Relaxed point defects in AgCu3I4 (R3m)

Each is one defect in a periodic cell, named by the atoms that it adds and removes. Nearby atoms may have rearranged, and its site needn't be the most stable one. Unless it was free, the lattice is the bulk crystal's, which may come from another functional.

One interstitial H atom (Ag7Cu21HI28, charge +1), loosely relaxed in r2SCAN:
57
Lattice="-10.7804 -3.7344 0 -8.6243 7.4689 0 -2.1561 -1.2448 -14.4592" pbc="T T T"
Ag -12.908 -4.931 -14.362
Ag -10.776 -1.255 -14.381
Ag -15.096 -1.219 -14.389
Ag -6.54 -1.187 -14.371
Ag -12.935 2.375 -14.366
Ag -17.291 2.482 -14.376
Ag -8.628 2.488 -14.378
I -15.12 -1.26 -11.619
I -10.806 -1.267 -11.612
I -6.495 -1.264 -11.604
I -17.282 2.466 -11.61
I -12.97 2.464 -11.603
I -8.653 2.465 -11.611
I -10.812 6.2 -11.596
Cu -10.813 -3.744 -10.784
Cu -17.278 -0.024 -10.791
Cu -12.96 -0.027 -10.778
Cu -8.657 -0.017 -10.777
Cu -4.342 -0.003 -10.789
Cu -15.131 3.719 -10.79
Cu -10.808 3.71 -10.794
I -10.808 -3.751 -8.173
I -12.97 -0.023 -8.166
I -8.656 -0.022 -8.169
I -4.343 -0.012 -8.171
I -15.138 3.701 -8.171
I -10.81 3.704 -8.174
I -6.504 3.703 -8.179
Cu -12.957 -2.507 -7.355
Cu -12.977 4.96 -7.421
Cu -8.654 4.972 -7.38
Cu -8.664 -2.5 -7.341
Cu -15.137 1.208 -7.342
Cu -10.81 1.213 -7.337
Cu -6.509 1.221 -7.337
I -13.156 4.85 -4.793
I -12.954 -2.459 -4.727
I -8.676 -2.515 -4.727
I -15.146 1.21 -4.732
I -10.81 1.239 -4.728
I -6.494 1.225 -4.728
I -8.598 4.921 -4.748
H -11.637 5.684 -4.09
Cu -10.8 -1.221 -3.859
Cu -6.591 -1.231 -3.856
Cu -12.997 2.379 -3.858
Cu -8.657 2.439 -3.855
Cu -17.274 2.478 -3.861
Cu -4.368 2.483 -3.853
Cu -10.293 6.479 -3.628
I -6.47 -1.262 -1.276
I -10.791 -1.232 -1.271
I -17.274 2.477 -1.271
I -12.969 2.505 -1.279
I -8.613 2.472 -1.272
I -4.309 2.501 -1.271
I -10.794 6.199 -1.161

One interstitial H atom (Ag7Cu21HI28, charge -1), relaxed in r2SCAN:
57
Lattice="-10.7804 -3.7344 0 -8.6243 7.4689 0 -2.1561 -1.2448 -14.4592" pbc="T T T"
Ag -10.768 -1.228 -14.375
Ag -15.127 -1.176 -14.321
Ag -17.283 2.455 -14.318
Ag -8.575 2.475 -14.347
I -6.635 -1.192 -11.8
I -10.623 6.288 -11.778
I -12.909 2.326 -11.748
I -15.107 -1.329 -11.579
I -10.787 -1.256 -11.602
I -17.176 2.489 -11.58
I -8.641 2.528 -11.597
Cu -17.231 -0.01 -10.862
Cu -10.668 -3.74 -10.788
Cu -12.991 -0.101 -10.781
Cu -8.687 0.089 -10.797
Cu -4.311 -0.891 -10.56
Cu -14.281 4.208 -10.48
Cu -11.673 4.263 -10.443
H -12.995 5.06 -9.861
I -10.82 -3.73 -8.18
I -12.913 0.032 -8.179
I -8.603 -0.038 -8.188
I -6.469 3.721 -8.21
Cu -12.927 4.967 -8.21
I -4.318 0.164 -8.096
I -15.237 3.649 -8.089
I -10.629 3.651 -8.102
Cu -8.703 -2.481 -7.296
Cu -12.903 -2.422 -7.306
Cu -15.112 1.167 -7.328
Cu -10.741 1.174 -7.317
Cu -6.529 1.286 -7.313
Cu -8.547 5.016 -7.322
I -12.94 4.986 -4.818
I -12.914 -2.492 -4.71
I -8.641 -2.481 -4.703
I -15.07 1.228 -4.736
I -10.778 1.243 -4.721
I -6.476 1.226 -4.719
I -8.621 4.98 -4.727
Cu -6.421 -1.28 -3.912
Cu -10.783 -1.222 -3.856
Cu -17.234 2.482 -3.929
Cu -8.622 2.496 -3.912
Cu -4.314 2.483 -3.93
Cu -12.929 2.558 -3.93
Cu -10.832 6.189 -3.922
I -6.529 -1.305 -1.303
I -10.801 -1.167 -1.265
I -17.221 2.451 -1.322
I -12.976 2.5 -1.316
I -8.571 2.483 -1.302
I -4.274 2.515 -1.324
I -10.774 6.213 -1.315
Ag -10.751 -3.707 -0.087
Ag -4.359 -0.002 -0.108
Ag -10.781 3.704 -0.053

One interstitial H atom (Ag7Cu21HI28, atomic moments summing to 0.9 μB), loosely relaxed in r2SCAN:
57
Lattice="-10.7804 -3.7344 0 -8.6243 7.4689 0 -2.1561 -1.2448 -14.4592" pbc="T T T"
Ag -10.76 -1.228 -14.4
Ag -17.278 2.463 -14.351
Ag -8.578 2.48 -14.357
Ag -15.118 -1.184 -14.344
I -6.603 -1.191 -11.767
I -10.656 6.288 -11.763
I -12.93 2.346 -11.731
I -15.105 -1.331 -11.591
I -10.778 -1.257 -11.62
I -17.194 2.484 -11.602
I -8.649 2.521 -11.61
Cu -17.235 -0.013 -10.864
Cu -10.662 -3.728 -10.782
Cu -12.983 -0.127 -10.78
Cu -8.696 0.093 -10.791
Cu -4.312 -0.849 -10.529
Cu -14.314 4.197 -10.476
Cu -11.626 4.236 -10.47
H -12.972 5.045 -9.839
I -10.808 -3.734 -8.182
I -12.919 0.021 -8.18
I -8.607 -0.023 -8.186
I -6.474 3.723 -8.21
I -4.314 0.133 -8.095
I -15.22 3.657 -8.095
I -10.654 3.659 -8.12
Cu -12.93 4.967 -8.127
Cu -8.708 -2.455 -7.289
Cu -12.881 -2.429 -7.292
Cu -15.111 1.15 -7.31
Cu -10.754 1.159 -7.294
Cu -6.54 1.293 -7.295
Cu -8.549 5.017 -7.315
I -12.942 4.986 -4.864
I -12.923 -2.493 -4.711
I -8.637 -2.485 -4.704
I -15.079 1.237 -4.729
I -10.782 1.249 -4.716
I -6.471 1.232 -4.714
I -8.621 4.976 -4.728
Cu -6.417 -1.282 -3.93
Cu -10.784 -1.222 -3.862
Cu -17.243 2.484 -3.917
Cu -8.622 2.498 -3.904
Cu -4.311 2.493 -3.918
Cu -12.936 2.572 -3.937
Cu -10.832 6.183 -3.942
I -6.514 -1.301 -1.318
I -10.797 -1.178 -1.271
I -17.224 2.449 -1.313
I -12.974 2.5 -1.323
I -8.57 2.496 -1.296
I -4.282 2.522 -1.314
I -10.768 6.209 -1.331
Ag -10.757 -3.712 -0.1
Ag -4.346 -0.007 -0.111
Ag -10.78 3.707 -0.063
